Relaxed point defects in LaY3O6 (Ia-3)

Each is one defect in a periodic cell, named by the atoms that it adds and removes. Nearby atoms may have rearranged, and its site needn't be the most stable one. Unless it was free, the lattice is the bulk crystal's, which may come from another functional.

One interstitial N atom (La8NO48Y24, charge -3), loosely relaxed in r2SCAN:
81
Lattice="0 0 -10.8015 0 10.8015 0 10.8015 0 0" pbc="T T T"
La 5.341 5.378 -10.791
Y 8.101 7.8 -10.796
Y 2.691 8.413 -10.795
La 5.456 10.761 -10.794
La 0.134 0.132 -10.67
Y 2.54 2.848 -10.608
O 4.114 1.487 -9.789
O 6.97 3.994 -9.69
O 1.602 6.815 -9.711
O 9.209 9.377 -9.642
N 1.445 1.446 -9.362
O 9.477 1.619 -9.372
O 6.504 7.005 -9.396
O 4.275 9.222 -9.41
O 1.019 4.117 -9.318
O 9.354 6.534 -9.252
O 6.817 1.095 -9.204
O 3.961 4.282 -9.17
O 1.437 9.476 -9.187
Y 5.423 2.697 -8.446
Y 10.779 8.086 -8.409
Y 2.848 0.2 -8.267
Y 8.413 0.011 -8.116
Y 2.365 5.425 -8.108
Y 7.791 5.399 -8.109
Y 0.2 2.54 -7.959
Y 5.356 8.136 -7.787
O 3.982 6.543 -6.973
O 6.818 9.664 -6.99
O 9.344 4.34 -6.95
O 4.283 1.634 -6.846
O 6.541 3.83 -6.827
O 1.117 6.97 -6.811
O 9.667 9.196 -6.795
O 1.488 1.019 -6.691
O 9.22 1.4 -6.536
O 1.639 3.961 -6.525
O 6.965 6.817 -6.534
O 3.86 9.345 -6.466
La 5.378 0.017 -5.461
Y 8.135 3.021 -5.451
La 10.761 0.016 -5.353
Y 2.699 2.361 -5.383
La 0.017 5.342 -5.429
La 5.383 5.379 -5.426
Y 2.7 7.792 -5.408
Y 8.09 8.397 -5.407
O 7.007 1.411 -4.304
O 3.832 3.982 -4.267
O 9.219 6.796 -4.3
O 1.552 9.354 -4.274
O 1.098 1.602 -3.989
O 9.666 3.814 -3.991
O 4.276 6.964 -3.99
O 6.509 9.218 -4.012
O 3.997 1.12 -3.835
O 6.821 4.274 -3.841
O 1.412 6.501 -3.803
O 9.357 9.629 -3.796
Y 5.4 2.701 -3.017
Y 0.012 8.098 -3.006
Y 7.802 0.011 -2.708
Y 3.02 5.355 -2.672
Y 8.4 5.401 -2.717
Y 2.4 10.777 -2.723
Y 0.012 2.691 -2.395
Y 5.402 8.088 -2.412
O 9.378 1.163 -1.597
O 1.399 4.27 -1.586
O 6.796 6.505 -1.589
O 4.014 9.664 -1.613
O 6.534 1.554 -1.454
O 4.339 3.858 -1.464
O 9.63 7.012 -1.45
O 1.163 9.21 -1.43
O 1.619 1.433 -1.331
O 7.013 9.355 -1.18
O 9.194 4.01 -1.142
O 3.815 6.819 -1.144
Y 8.085 2.396 -0.029
La 0.013 5.454 -0.05

One interstitial N atom (La8NO48Y24, charge -1), loosely relaxed in r2SCAN:
81
Lattice="0 0 -10.8015 0 10.8015 0 10.8015 0 0" pbc="T T T"
Y 2.688 3.023 -10.791
La 5.386 5.399 -10.793
La 10.781 5.392 -10.78
La 5.377 10.791 -10.79
La 10.781 0.045 -10.731
O 3.8 1.433 -9.663
O 6.957 3.993 -9.663
O 1.601 6.76 -9.725
O 9.132 9.389 -9.719
O 9.58 1.679 -9.386
O 1.128 3.81 -9.364
O 6.51 6.977 -9.38
O 4.276 9.192 -9.414
O 1.462 9.472 -9.413
O 6.783 1.119 -9.209
O 3.979 4.283 -9.206
O 9.356 6.529 -9.217
Y 5.386 2.699 -8.402
Y 10.755 8.155 -8.384
N 0.827 10.392 -8.411
Y 2.38 5.421 -8.103
Y 7.776 5.406 -8.096
Y 8.416 10.791 -8.11
Y 2.959 0.072 -8.047
Y 0.008 2.682 -7.781
Y 5.378 8.126 -7.796
O 9.377 4.266 -6.985
O 3.977 6.544 -6.982
O 6.767 9.703 -6.984
O 1.477 1.355 -6.777
O 4.269 1.624 -6.783
O 6.532 3.813 -6.811
O 1.114 7.027 -6.831
O 9.53 9.119 -6.783
O 9.231 1.393 -6.527
O 1.601 4.089 -6.475
O 6.956 6.814 -6.526
O 3.795 9.403 -6.521
La 0.069 10.722 -5.547
La 5.375 0.023 -5.394
Y 8.116 3.001 -5.401
La 5.39 5.396 -5.403
La 10.774 5.437 -5.422
Y 2.699 7.787 -5.409
Y 8.047 8.409 -5.37
Y 2.68 2.442 -5.324
O 6.976 1.426 -4.27
O 9.187 6.827 -4.253
O 1.584 9.373 -4.285
O 3.84 4.02 -4.22
O 9.678 3.831 -3.986
O 4.272 6.99 -3.994
O 6.492 9.25 -3.969
O 1.093 1.545 -3.944
O 3.966 1.153 -3.789
O 6.825 4.272 -3.825
O 1.401 6.536 -3.818
O 9.384 9.697 -3.84
Y 5.4 2.708 -3.003
Y 10.782 8.128 -3.011
Y 2.341 0.006 -2.696
Y 7.792 0.005 -2.704
Y 2.993 5.406 -2.701
Y 8.408 5.399 -2.696
Y 10.782 2.685 -2.385
Y 5.399 8.108 -2.395
O 9.355 1.142 -1.561
O 1.401 4.271 -1.583
O 6.803 6.519 -1.588
O 3.969 9.664 -1.596
O 6.498 1.571 -1.421
O 4.266 3.818 -1.402
O 9.669 6.979 -1.414
O 1.12 9.228 -1.447
O 3.831 6.807 -1.165
O 1.565 1.428 -1.099
O 9.192 3.988 -1.13
O 6.961 9.377 -1.144
Y 2.716 8.369 -0.076
Y 8.063 2.4 -0.004
Y 8.083 7.781 -0.006

One interstitial N atom (La8NO48Y24, charge +1), loosely relaxed in r2SCAN:
81
Lattice="0 0 -10.8015 0 10.8015 0 10.8015 0 0" pbc="T T T"
La 5.394 5.421 -10.793
La 10.794 0.114 -10.706
O 3.864 1.436 -9.71
O 6.936 3.996 -9.668
O 9.253 9.385 -9.666
O 1.551 6.918 -9.646
O 9.536 1.76 -9.455
O 1.115 3.86 -9.411
O 6.525 7.004 -9.385
O 4.21 9.211 -9.4
O 6.78 1.103 -9.21
O 3.962 4.289 -9.226
O 9.365 6.49 -9.229
O 1.344 9.824 -8.784
Y 5.405 2.718 -8.427
Y 10.694 8.029 -8.332
Y 3.284 0.002 -8.102
Y 2.362 5.401 -8.104
Y 7.763 5.402 -8.099
N 0.464 10.799 -8.106
Y 8.42 10.798 -8.103
Y 10.695 2.774 -7.873
Y 5.406 8.083 -7.773
O 1.344 0.98 -7.425
O 9.365 4.31 -6.973
O 3.96 6.515 -6.978
O 6.777 9.701 -6.995
O 4.21 1.589 -6.8
O 6.524 3.799 -6.817
O 1.112 6.944 -6.793
O 9.532 9.047 -6.753
O 1.553 3.886 -6.559
O 9.252 1.417 -6.544
O 6.936 6.805 -6.532
O 3.864 9.371 -6.492
La 10.796 10.69 -5.501
La 5.426 0.005 -5.353
Y 8.106 3.004 -5.397
La 0.013 5.37 -5.361
La 5.392 5.382 -5.411
Y 2.706 7.774 -5.393
Y 8.052 8.356 -5.353
Y 2.727 2.428 -5.317
O 7.004 1.418 -4.267
O 3.794 3.98 -4.264
O 9.225 6.801 -4.253
O 1.573 9.372 -4.271
O 1.106 1.553 -4.056
O 9.661 3.807 -3.981
O 4.282 6.969 -3.986
O 6.518 9.238 -3.956
O 3.97 1.149 -3.795
O 6.809 4.267 -3.822
O 1.421 6.538 -3.799
O 9.402 9.683 -3.849
Y 5.411 2.7 -3
Y 10.792 8.116 -2.994
Y 2.357 -0.001 -2.701
Y 7.823 0 -2.701
Y 3.01 5.402 -2.701
Y 8.399 5.402 -2.701
Y 10.794 2.687 -2.407
Y 5.41 8.102 -2.406
O 9.4 1.124 -1.556
O 1.422 4.264 -1.605
O 6.807 6.534 -1.581
O 3.973 9.657 -1.606
O 6.516 1.562 -1.448
O 4.282 3.833 -1.418
O 9.663 6.992 -1.421
O 1.105 9.248 -1.346
O 9.224 4.002 -1.15
O 1.574 1.429 -1.132
O 3.795 6.825 -1.139
O 7.001 9.382 -1.135
Y 8.05 2.448 -0.05
Y 2.727 8.375 -0.086
Y 2.704 3.031 -0.012
La 0.014 5.429 -0.041
Y 8.11 7.797 -0.006
La 5.426 10.799 -0.045

One interstitial N atom (La8NO48Y24, charge +3), loosely relaxed in r2SCAN:
81
Lattice="0 0 -10.8015 0 10.8015 0 10.8015 0 0" pbc="T T T"
O 3.86 1.422 -9.688
O 6.961 3.962 -9.665
O 1.529 6.993 -9.615
O 9.269 9.33 -9.638
O 9.696 1.592 -9.476
O 1.103 3.894 -9.41
O 6.493 6.982 -9.393
O 4.177 9.226 -9.397
O 6.83 1.117 -9.217
O 3.959 4.275 -9.231
O 9.34 6.45 -9.231
O 1.181 9.966 -8.756
Y 5.41 2.731 -8.428
Y 10.638 7.919 -8.327
N 0.445 0.007 -8.098
Y 3.346 0 -8.104
Y 2.378 5.403 -8.101
Y 7.719 5.402 -8.102
Y 8.446 10.8 -8.104
Y 10.641 2.886 -7.876
Y 5.413 8.073 -7.777
O 1.186 0.847 -7.449
O 9.338 4.351 -6.974
O 3.96 6.532 -6.973
O 6.829 9.684 -6.985
O 4.179 1.572 -6.809
O 6.496 3.816 -6.813
O 1.104 6.914 -6.792
O 9.692 9.21 -6.725
O 9.266 1.473 -6.569
O 1.53 3.812 -6.589
O 6.959 6.837 -6.539
O 3.862 9.383 -6.516
La 5.438 0 -5.365
Y 8.078 3.036 -5.391
La 5.407 5.431 -5.391
Y 2.687 7.797 -5.394
Y 8.082 8.375 -5.384
Y 2.783 2.469 -5.277
La 0.034 5.343 -5.342
La 10.63 0.057 -5.186
O 7.005 1.417 -4.284
O 3.831 4.006 -4.255
O 9.245 6.8 -4.28
O 1.536 9.434 -4.297
O 1.161 1.61 -4.014
O 9.665 3.795 -3.976
O 4.262 6.995 -3.989
O 6.537 9.22 -3.987
O 4.012 1.159 -3.795
O 6.821 4.28 -3.821
O 1.434 6.532 -3.809
O 9.364 9.66 -3.745
Y 5.434 2.72 -2.986
Y 0.004 8.062 -3.021
Y 2.425 0 -2.701
Y 7.737 0.001 -2.701
Y 3.024 5.4 -2.701
Y 8.41 5.399 -2.701
Y 0.003 2.739 -2.381
Y 5.433 8.08 -2.421
O 9.362 1.144 -1.656
O 1.434 4.268 -1.595
O 6.82 6.521 -1.581
O 4.014 9.645 -1.608
O 6.535 1.584 -1.415
O 4.26 3.804 -1.417
O 9.664 7.006 -1.427
O 1.159 9.194 -1.389
O 1.538 1.369 -1.108
O 9.245 4.002 -1.119
O 3.832 6.795 -1.148
O 7.005 9.383 -1.12
La 10.631 10.749 -0.217
La 0.036 5.459 -0.063
Y 2.781 8.331 -0.13
La 5.438 0.002 -0.035
Y 8.082 2.423 -0.02
Y 2.684 3.01 -0.008
La 5.406 5.365 -0.015
Y 8.077 7.764 -0.009

One interstitial N atom (La8NO48Y24, charge -2, atomic moments summing to 0.8 μB), loosely relaxed in r2SCAN:
81
Lattice="0 0 -10.8015 0 10.8015 0 10.8015 0 0" pbc="T T T"
Y 8.093 7.805 -10.8
Y 2.702 8.402 -10.795
La 0.128 0.074 -10.732
Y 2.561 2.955 -10.691
O 3.985 1.449 -9.741
O 6.974 3.982 -9.689
O 1.591 6.819 -9.711
O 9.219 9.387 -9.661
N 1.513 1.458 -9.372
O 9.595 1.603 -9.376
O 6.505 6.995 -9.394
O 4.277 9.226 -9.401
O 1.025 4.099 -9.338
O 6.829 1.115 -9.219
O 3.958 4.278 -9.197
O 9.349 6.543 -9.245
O 1.435 9.495 -9.191
Y 5.402 2.692 -8.443
Y 10.777 8.09 -8.41
Y 2.883 0.106 -8.175
Y 8.428 0.009 -8.118
Y 2.367 5.435 -8.118
Y 7.795 5.387 -8.113
Y 0.189 2.606 -7.881
Y 5.371 8.126 -7.794
O 9.377 4.3 -6.979
O 3.982 6.548 -6.978
O 6.823 9.667 -6.999
O 4.28 1.615 -6.836
O 6.533 3.821 -6.834
O 1.118 6.971 -6.814
O 9.663 9.206 -6.802
O 1.467 1.033 -6.709
O 9.233 1.414 -6.547
O 1.628 3.957 -6.537
O 6.975 6.81 -6.538
O 3.831 9.373 -6.499
La 5.395 0.009 -5.45
Y 2.701 2.363 -5.374
Y 8.125 3.014 -5.448
La 0.011 5.355 -5.423
La 5.385 5.386 -5.421
Y 2.696 7.797 -5.412
Y 8.088 8.4 -5.408
La 10.749 0.015 -5.345
O 7.008 1.41 -4.295
O 3.831 3.983 -4.26
O 9.22 6.796 -4.305
O 1.552 9.358 -4.275
O 1.101 1.6 -3.989
O 9.663 3.811 -3.998
O 4.268 6.972 -3.992
O 6.51 9.215 -4.005
O 4.002 1.121 -3.835
O 6.814 4.271 -3.837
O 1.412 6.501 -3.808
O 9.353 9.628 -3.791
Y 5.399 2.701 -3.007
Y 0.005 8.094 -3.011
Y 7.797 0.004 -2.698
Y 3.015 5.368 -2.682
Y 8.398 5.4 -2.721
Y 2.404 10.783 -2.727
Y 0.006 2.694 -2.398
Y 5.398 8.092 -2.405
O 9.39 1.146 -1.59
O 1.401 4.272 -1.571
O 6.798 6.511 -1.594
O 4.004 9.666 -1.603
O 9.624 7.016 -1.451
O 6.545 1.572 -1.438
O 4.297 3.828 -1.434
O 1.161 9.206 -1.427
O 1.615 1.432 -1.316
O 6.987 9.368 -1.159
O 9.194 4.001 -1.148
O 3.819 6.811 -1.142
Y 8.113 2.384 -0.011
La 5.369 5.378 -0.001
La 10.79 5.462 -0.043
La 5.423 10.787 -0.002

One interstitial N atom (La8NO48Y24, atomic moments summing to 0.8 μB), loosely relaxed in r2SCAN:
81
Lattice="0 0 -10.8015 0 10.8015 0 10.8015 0 0" pbc="T T T"
La 5.371 0 -10.8
La 10.749 0.064 -10.8
Y 2.689 3.031 -10.795
La 5.389 5.405 -10.794
O 6.956 3.995 -9.662
O 1.559 6.81 -9.694
O 9.2 9.379 -9.689
O 3.804 1.443 -9.647
O 9.59 1.674 -9.408
O 1.127 3.822 -9.373
O 6.503 7.001 -9.386
O 4.204 9.238 -9.384
O 1.428 9.536 -9.323
O 6.784 1.121 -9.22
O 3.978 4.29 -9.211
O 9.348 6.502 -9.217
Y 5.404 2.716 -8.411
Y 10.708 8.038 -8.361
N 0.754 10.358 -8.404
Y 2.381 5.417 -8.101
Y 7.766 5.399 -8.086
Y 8.396 10.795 -8.112
Y 3.076 0.106 -8.001
Y 0 2.695 -7.791
Y 5.372 8.126 -7.796
O 9.378 4.271 -6.982
O 3.967 6.554 -6.978
O 6.767 9.702 -6.986
O 1.514 1.298 -6.87
O 4.296 1.597 -6.792
O 6.531 3.816 -6.811
O 1.105 7 -6.815
O 9.544 9.121 -6.797
O 9.245 1.388 -6.544
O 1.591 4.051 -6.5
O 6.949 6.822 -6.531
O 3.807 9.413 -6.501
La 0.062 10.723 -5.53
La 5.4 0.012 -5.364
Y 8.112 2.994 -5.406
La 5.388 5.399 -5.404
La 10.791 5.408 -5.394
Y 2.696 7.786 -5.398
Y 8.059 8.402 -5.373
Y 2.685 2.429 -5.342
O 6.986 1.423 -4.264
O 9.201 6.825 -4.258
O 1.581 9.375 -4.274
O 3.825 4.01 -4.238
O 1.097 1.551 -3.978
O 9.665 3.822 -3.99
O 4.27 6.989 -3.985
O 6.511 9.238 -3.959
O 3.964 1.153 -3.794
O 6.819 4.271 -3.828
O 1.408 6.541 -3.812
O 9.394 9.702 -3.846
Y 5.399 2.71 -3.004
Y 10.781 8.124 -3.008
Y 2.35 0.008 -2.702
Y 7.794 0.002 -2.703
Y 2.997 5.404 -2.701
Y 8.401 5.404 -2.703
Y 10.786 2.697 -2.407
Y 5.4 8.105 -2.393
O 9.36 1.149 -1.578
O 1.404 4.268 -1.59
O 6.806 6.53 -1.582
O 3.965 9.661 -1.593
O 6.497 1.572 -1.421
O 4.266 3.824 -1.407
O 9.664 6.984 -1.414
O 1.113 9.229 -1.416
O 1.566 1.427 -1.109
O 9.197 3.991 -1.141
O 3.817 6.815 -1.145
O 6.968 9.387 -1.122
Y 2.712 8.37 -0.077
Y 8.061 2.414 -0.011
La 10.787 5.39 -0.004
Y 8.087 7.791 -0.007

One interstitial N atom (La8NO48Y24, charge +2, atomic moments summing to 0.8 μB), loosely relaxed in r2SCAN:
81
Lattice="0 0 -10.8015 0 10.8015 0 10.8015 0 0" pbc="T T T"
O 3.866 1.431 -9.703
O 6.945 3.98 -9.667
O 9.26 9.358 -9.651
O 1.539 6.95 -9.632
O 9.604 1.686 -9.466
O 1.108 3.884 -9.408
O 6.51 6.992 -9.389
O 4.194 9.215 -9.402
O 6.798 1.108 -9.213
O 3.963 4.282 -9.231
O 9.352 6.463 -9.237
O 1.289 9.875 -8.732
Y 5.407 2.724 -8.427
Y 10.663 7.966 -8.33
N 0.491 0.002 -8.101
Y 3.33 0 -8.102
Y 8.43 -0.001 -8.103
Y 2.375 5.402 -8.103
Y 7.74 5.401 -8.102
Y 10.664 2.838 -7.875
Y 5.408 8.078 -7.777
O 1.289 0.927 -7.472
O 9.351 4.337 -6.968
O 3.963 6.522 -6.973
O 6.799 9.692 -6.99
O 4.194 1.586 -6.801
O 6.51 3.81 -6.816
O 1.107 6.92 -6.796
O 9.604 9.116 -6.737
O 9.26 1.446 -6.556
O 1.54 3.853 -6.574
O 6.945 6.82 -6.537
O 3.868 9.375 -6.499
La 5.434 0.005 -5.359
Y 8.089 3.019 -5.395
La 5.397 5.404 -5.4
Y 2.693 7.783 -5.399
Y 8.064 8.365 -5.375
Y 2.755 2.453 -5.296
La 0.025 5.362 -5.346
La 10.704 10.765 -5.336
O 7.004 1.419 -4.273
O 3.81 3.994 -4.259
O 9.233 6.805 -4.262
O 1.556 9.4 -4.282
O 1.125 1.576 -4.042
O 9.66 3.802 -3.979
O 4.27 6.984 -3.988
O 6.528 9.23 -3.968
O 3.987 1.156 -3.794
O 6.816 4.273 -3.822
O 1.427 6.539 -3.799
O 9.384 9.677 -3.802
Y 5.422 2.711 -2.995
Y 10.798 8.088 -3.004
Y 2.389 0.001 -2.702
Y 7.78 0 -2.7
Y 3.017 5.402 -2.702
Y 8.403 5.401 -2.701
Y 10.798 2.715 -2.397
Y 5.422 8.092 -2.41
O 9.384 1.128 -1.6
O 1.429 4.262 -1.607
O 6.814 6.528 -1.58
O 3.988 9.649 -1.61
O 6.527 1.572 -1.435
O 4.27 3.818 -1.416
O 9.66 6.998 -1.424
O 1.125 9.227 -1.36
O 1.557 1.402 -1.122
O 9.233 3.998 -1.14
O 3.81 6.81 -1.144
O 7.003 9.382 -1.129
La 10.704 0.038 -0.066
La 0.029 5.44 -0.061
Y 2.754 8.351 -0.106
Y 8.064 2.436 -0.028
Y 2.692 3.022 -0.005
La 5.397 5.398 -0.003
Y 8.091 7.782 -0.008
La 5.432 10.799 -0.042
